Relaxed structures: Pm-3m BaZrO3(100) on P63/mmc InGaO3(11-20)

4 cells of BaZrO3(100) on 1 of InGaO3(11-20), with [011] along [1-100]; the film is strained by +1.4% and −3.0% in the plane and +0.7% along its normal. The learned potential PET-MAD placed the film on the substrate, for up to three pairs of terminations. DFT then relaxed up to 6 Å on each side of the interface, with the rest of the substrate held and the rest of the film rigid, and the same atoms of each slab alone.

The strained slab of Pm-3m BaZrO3(100) alone (20 Ba, 60 O and 20 Zr atoms), relaxed in r2SCAN+rVV10:
100
Lattice="5.753 0 0 0 12.0271 0 0 0 32" pbc="T T F"
O 2.881 2.955 6.562
O -0.001 5.712 6.562
O 2.881 8.97 6.562
O 0 11.726 6.562
Ba 5.732 2.894 6.652
Ba 2.857 5.781 6.652
Ba 5.733 8.908 6.651
Ba 2.857 11.795 6.652
O 4.111 1.134 8.59
O 1.234 1.521 8.588
Zr 2.867 2.832 8.61
Zr 5.743 5.84 8.61
O 4.108 7.146 8.589
O 1.232 7.537 8.587
Zr 2.867 8.845 8.61
Zr 5.744 11.853 8.61
O 4.504 4.141 8.682
O 1.627 4.529 8.68
O 4.505 10.153 8.682
O 1.629 10.544 8.68
O 2.868 2.804 10.76
Ba 5.752 2.831 10.799
Ba 2.876 5.839 10.799
O 5.746 5.867 10.759
Ba -0.001 8.844 10.8
O 2.868 8.818 10.76
Ba 2.876 11.852 10.8
O 5.746 11.88 10.76
O 1.435 1.328 12.868
O 4.311 1.328 12.868
Zr 2.873 2.832 12.868
O 1.435 4.335 12.868
O 4.311 4.335 12.868
Zr 5.75 5.839 12.868
O 1.435 7.342 12.868
O 4.311 7.342 12.868
Zr 2.873 8.845 12.868
O 1.435 10.349 12.868
O 4.311 10.349 12.868
Zr 5.75 11.852 12.868
O 2.873 2.832 14.979
Ba 5.75 2.832 14.979
Ba 2.873 5.839 14.979
O 5.75 5.839 14.979
O 2.873 8.845 14.979
Ba 5.75 8.845 14.979
Ba 2.873 11.852 14.979
O 5.75 11.852 14.979
O 1.435 1.328 17.09
O 4.311 1.328 17.09
Zr 2.873 2.832 17.09
O 1.435 4.335 17.09
O 4.311 4.335 17.09
Zr 5.75 5.839 17.09
O 1.435 7.342 17.09
O 4.311 7.342 17.09
Zr 2.873 8.845 17.09
O 1.435 10.349 17.09
O 4.311 10.349 17.09
Zr 5.75 11.852 17.09
O 2.873 2.832 19.202
Ba 5.75 2.832 19.202
Ba 2.873 5.839 19.202
O 5.75 5.839 19.202
O 2.873 8.845 19.202
Ba 5.75 8.845 19.202
Ba 2.873 11.852 19.202
O 5.75 11.852 19.202
O 1.437 1.325 21.296
O 4.312 1.327 21.294
Zr 2.871 2.83 21.288
O 1.435 4.334 21.294
O 4.314 4.332 21.296
Zr 5.748 5.837 21.288
O 1.437 7.338 21.296
O 4.312 7.341 21.294
Zr 2.871 8.844 21.288
O 1.435 10.348 21.294
O 4.314 10.345 21.296
Zr 5.748 11.851 21.288
O 2.876 2.829 23.416
O -0.001 5.836 23.416
O 2.876 8.842 23.416
O -0.001 11.849 23.416
Ba 5.75 2.833 23.484
Ba 2.873 5.84 23.484
Ba 5.75 8.846 23.484
Ba 2.873 11.853 23.484
O 1.439 1.325 25.443
O 4.312 1.325 25.439
Zr 2.873 2.831 25.41
O 1.436 4.332 25.439
O 4.316 4.331 25.443
Zr 5.749 5.838 25.41
O 1.439 7.338 25.443
O 4.312 7.339 25.439
Zr 2.873 8.845 25.41
O 1.436 10.345 25.439
O 4.316 10.345 25.443
Zr 5.749 11.852 25.41

The interface (20 Ba, 22 Ga, 22 In, 126 O and 20 Zr atoms), relaxed in r2SCAN+rVV10:
210
Lattice="5.753 0 0 0 12.0271 0 0 0 51.2" pbc="T T F"
O 4.141 1.071 6.839
O 3.847 4.84 6.791
O 1.613 7.084 6.839
O 1.907 10.853 6.795
O 0.245 3.335 6.898
O 5.511 9.346 6.896
In 0.028 5.654 6.995
In 5.726 11.667 6.995
Ga 4.187 2.96 7.072
Ga 1.568 8.974 7.071
In 2.872 0.064 8.415
O 0.965 1.006 8.435
In 2.881 6.08 8.414
O 4.788 7.021 8.434
O 2.98 2.9 8.54
Ga 1.085 2.981 8.527
O 2.774 8.911 8.54
Ga 4.669 8.995 8.525
O 1.109 4.961 8.7
O 4.646 10.973 8.699
In 5.741 0.053 10.206
O 3.823 1.057 10.21
O 0.05 2.939 10.16
Ga 3.882 3.018 10.221
O 3.876 4.973 10.156
In 0.012 6.068 10.206
O 1.93 7.071 10.21
Ga 1.872 9.032 10.221
O 5.703 8.95 10.16
O 1.877 10.986 10.156
In 2.877 0 11.843
O 0.959 1.052 11.843
Ga 0.959 3.007 11.843
O 2.877 3.007 11.843
O 0.959 4.962 11.843
In 2.877 6.014 11.843
O 4.794 7.065 11.843
O 2.877 9.02 11.843
Ga 4.794 9.02 11.843
O 4.794 10.976 11.843
In 0 0 13.504
O 3.835 1.052 13.504
O 0 3.007 13.504
Ga 3.835 3.007 13.504
O 3.835 4.962 13.504
In 0 6.014 13.504
O 1.918 7.065 13.504
O 0 9.02 13.504
Ga 1.918 9.02 13.504
O 1.918 10.976 13.504
In 2.877 0 15.164
O 0.959 1.052 15.164
Ga 0.959 3.007 15.164
O 2.877 3.007 15.164
O 0.959 4.962 15.164
In 2.877 6.014 15.164
O 4.794 7.065 15.164
O 2.877 9.02 15.164
Ga 4.794 9.02 15.164
O 4.794 10.976 15.164
In 0 0 16.825
O 3.835 1.052 16.825
O 0 3.007 16.825
Ga 3.835 3.007 16.825
O 3.835 4.962 16.825
In 0 6.014 16.825
O 1.918 7.065 16.825
O 0 9.02 16.825
Ga 1.918 9.02 16.825
O 1.918 10.976 16.825
In 2.877 0 18.486
O 0.959 1.052 18.486
Ga 0.959 3.007 18.486
O 2.877 3.007 18.486
O 0.959 4.962 18.486
In 2.877 6.014 18.486
O 4.794 7.065 18.486
O 2.877 9.02 18.486
Ga 4.794 9.02 18.486
O 4.794 10.976 18.486
O 3.849 1.041 20.141
Ga 3.841 3.007 20.089
O 5.745 3.007 20.139
O 3.848 4.973 20.141
O 1.904 7.055 20.141
O 0.008 9.02 20.139
Ga 1.911 9.021 20.089
O 1.905 10.986 20.141
In 0 -0.001 20.186
In 0 6.013 20.185
O 2.785 3.006 21.655
O 2.967 9.021 21.655
In 2.877 0.001 21.805
Ga 0.891 3.007 21.817
In 2.876 6.014 21.805
Ga 4.861 9.02 21.817
O 0.923 1.034 21.887
O 0.922 4.981 21.888
O 4.831 7.046 21.887
O 4.83 10.993 21.888
Ga 3.764 3.007 23.226
Ga 1.989 9.021 23.226
O 5.605 3.006 23.385
O 0.148 9.02 23.386
O 3.661 1.109 23.466
O 3.662 4.905 23.464
O 2.091 7.123 23.466
O 2.091 10.919 23.465
In 0 0.001 23.613
In 0 6.014 23.614
O 1.127 1.17 25.153
O 1.126 4.841 25.152
O 4.626 7.184 25.153
O 4.627 10.855 25.152
Zr 2.876 6.012 25.353
Zr 2.877 12.026 25.352
Zr 5.673 3.006 25.555
Zr 0.079 9.019 25.555
O 4.201 1.634 25.864
O 4.199 4.374 25.862
O 1.551 7.647 25.864
O 1.554 10.387 25.861
Ba 0 -0.001 27.532
Ba -0.001 6.013 27.532
O 2.876 6.01 27.516
O 2.876 12.024 27.516
O 0.318 3.007 27.555
O 5.434 9.02 27.555
Ba 2.941 3.006 27.687
Ba 2.811 9.019 27.687
O 4.322 1.521 29.624
O 4.325 4.491 29.625
Zr 2.876 6.012 29.634
O 1.427 7.532 29.624
O 1.429 10.502 29.625
Zr 2.876 12.026 29.634
O 1.438 1.482 29.741
Zr 0.033 3.005 29.691
O 1.442 4.524 29.743
O 4.311 7.499 29.741
Zr 5.718 9.019 29.691
O 4.312 10.54 29.742
Ba 2.876 3.005 31.767
O 5.752 3.005 31.767
O 2.876 6.012 31.767
Ba 5.752 6.012 31.767
Ba 2.876 9.019 31.767
O 5.752 9.019 31.767
O 2.876 12.026 31.767
Ba 5.752 12.026 31.767
O 1.437 1.502 33.879
O 4.314 1.502 33.879
Zr 5.752 3.005 33.879
O 1.437 4.509 33.879
O 4.314 4.509 33.879
Zr 2.876 6.012 33.879
O 1.437 7.516 33.879
O 4.314 7.516 33.879
Zr 5.752 9.019 33.879
O 1.437 10.522 33.879
O 4.314 10.522 33.879
Zr 2.876 12.026 33.879
Ba 2.876 3.005 35.99
O 5.752 3.005 35.99
O 2.876 6.012 35.99
Ba 5.752 6.012 35.99
Ba 2.876 9.019 35.99
O 5.752 9.019 35.99
O 2.876 12.026 35.99
Ba 5.752 12.026 35.99
O 1.437 1.502 38.101
O 4.314 1.502 38.101
Zr 5.752 3.005 38.101
O 1.437 4.509 38.101
O 4.314 4.509 38.101
Zr 2.876 6.012 38.101
O 1.437 7.516 38.101
O 4.314 7.516 38.101
Zr 5.752 9.019 38.101
O 1.437 10.522 38.101
O 4.314 10.522 38.101
Zr 2.876 12.026 38.101
Ba 0.002 0 40.18
O 0.001 3.005 40.199
Ba 2.878 3.006 40.18
Ba 0.002 6.013 40.18
O 2.877 6.011 40.199
O 0.001 9.018 40.199
Ba 2.878 9.02 40.18
O 2.877 12.025 40.199
O 1.431 1.497 42.331
O 4.311 1.501 42.333
O 1.435 4.508 42.333
O 4.308 4.504 42.331
O 1.431 7.511 42.331
O 4.311 7.515 42.333
O 1.435 10.521 42.333
O 4.308 10.517 42.331
Zr 2.876 -0.001 42.356
Zr 0 3.006 42.356
Zr 2.876 6.013 42.356
Zr 0 9.02 42.356
Ba 0.005 0.005 44.273
Ba 2.882 3.012 44.273
Ba 0.005 6.019 44.273
Ba 2.882 9.025 44.273
O 5.748 2.997 44.407
O 2.872 6.004 44.407
O 5.748 9.011 44.407
O 2.872 12.017 44.407

The strained slab of Pm-3m BaZrO3(100) alone (20 Ba, 60 O and 20 Zr atoms), relaxed in r2SCAN+rVV10:
100
Lattice="5.753 0 0 0 12.0271 0 0 0 32" pbc="T T F"
Zr 2.876 0.002 6.597
O 1.444 1.505 6.569
O 4.324 1.493 6.557
Zr 5.752 3.007 6.596
O 1.431 4.516 6.557
O 4.303 4.497 6.579
Zr 2.873 6.015 6.596
O 1.444 7.52 6.563
O 4.324 7.504 6.555
Zr 5.751 9.019 6.596
O 1.433 10.525 6.567
O 4.309 10.515 6.566
Ba 0.003 0.005 8.524
Ba 2.877 3.014 8.518
Ba 5.75 6.019 8.525
Ba 2.876 9.026 8.518
O 0.003 3 8.59
O 2.872 6.016 8.59
O 0 9.01 8.591
O 2.881 12.026 8.591
Zr 2.875 0 10.719
O 1.379 1.443 10.711
O 4.26 1.552 10.712
Zr 5.751 3.005 10.719
O 1.492 4.452 10.708
O 4.367 4.559 10.708
Zr 2.873 6.012 10.719
O 1.378 7.457 10.715
O 4.259 7.566 10.709
Zr 5.75 9.02 10.719
O 1.494 10.463 10.705
O 4.365 10.572 10.712
O 2.875 0 12.805
Ba 5.751 0 12.805
Ba 2.875 3.006 12.805
O 5.751 3.006 12.805
O 2.875 6.013 12.805
Ba 5.751 6.013 12.805
Ba 2.875 9.02 12.805
O 5.751 9.02 12.805
Zr 2.875 0 14.916
O 1.437 1.503 14.916
O 4.313 1.503 14.916
Zr 5.751 3.006 14.916
O 1.437 4.51 14.916
O 4.313 4.51 14.916
Zr 2.875 6.013 14.916
O 1.437 7.517 14.916
O 4.313 7.517 14.916
Zr 5.751 9.02 14.916
O 1.437 10.524 14.916
O 4.313 10.524 14.916
O 2.875 0 17.027
Ba 5.751 0 17.027
Ba 2.875 3.006 17.027
O 5.751 3.006 17.027
O 2.875 6.013 17.027
Ba 5.751 6.013 17.027
Ba 2.875 9.02 17.027
O 5.751 9.02 17.027
Zr 2.875 0 19.139
O 1.437 1.503 19.139
O 4.313 1.503 19.139
Zr 5.751 3.006 19.139
O 1.437 4.51 19.139
O 4.313 4.51 19.139
Zr 2.875 6.013 19.139
O 1.437 7.517 19.139
O 4.313 7.517 19.139
Zr 5.751 9.02 19.139
O 1.437 10.524 19.139
O 4.313 10.524 19.139
Ba 0.001 0.001 21.218
O 2.876 -0.001 21.236
O 0 3.006 21.236
Ba 2.877 3.008 21.218
Ba 0.001 6.014 21.218
O 2.876 6.013 21.236
O 0 9.019 21.236
Ba 2.877 9.021 21.218
Zr 2.875 0 23.394
O 1.43 1.498 23.369
O 4.31 1.502 23.371
Zr 5.752 3.007 23.394
O 1.434 4.509 23.371
O 4.307 4.505 23.369
Zr 2.875 6.014 23.394
O 1.43 7.512 23.369
O 4.31 7.516 23.371
Zr 5.752 9.021 23.394
O 1.434 10.523 23.371
O 4.307 10.518 23.369
Ba 0.004 0.006 25.311
Ba 2.881 3.013 25.311
Ba 0.004 6.02 25.311
Ba 2.881 9.027 25.311
O 5.747 2.998 25.445
O 2.871 6.005 25.445
O 5.747 9.012 25.445
O 2.871 12.019 25.445
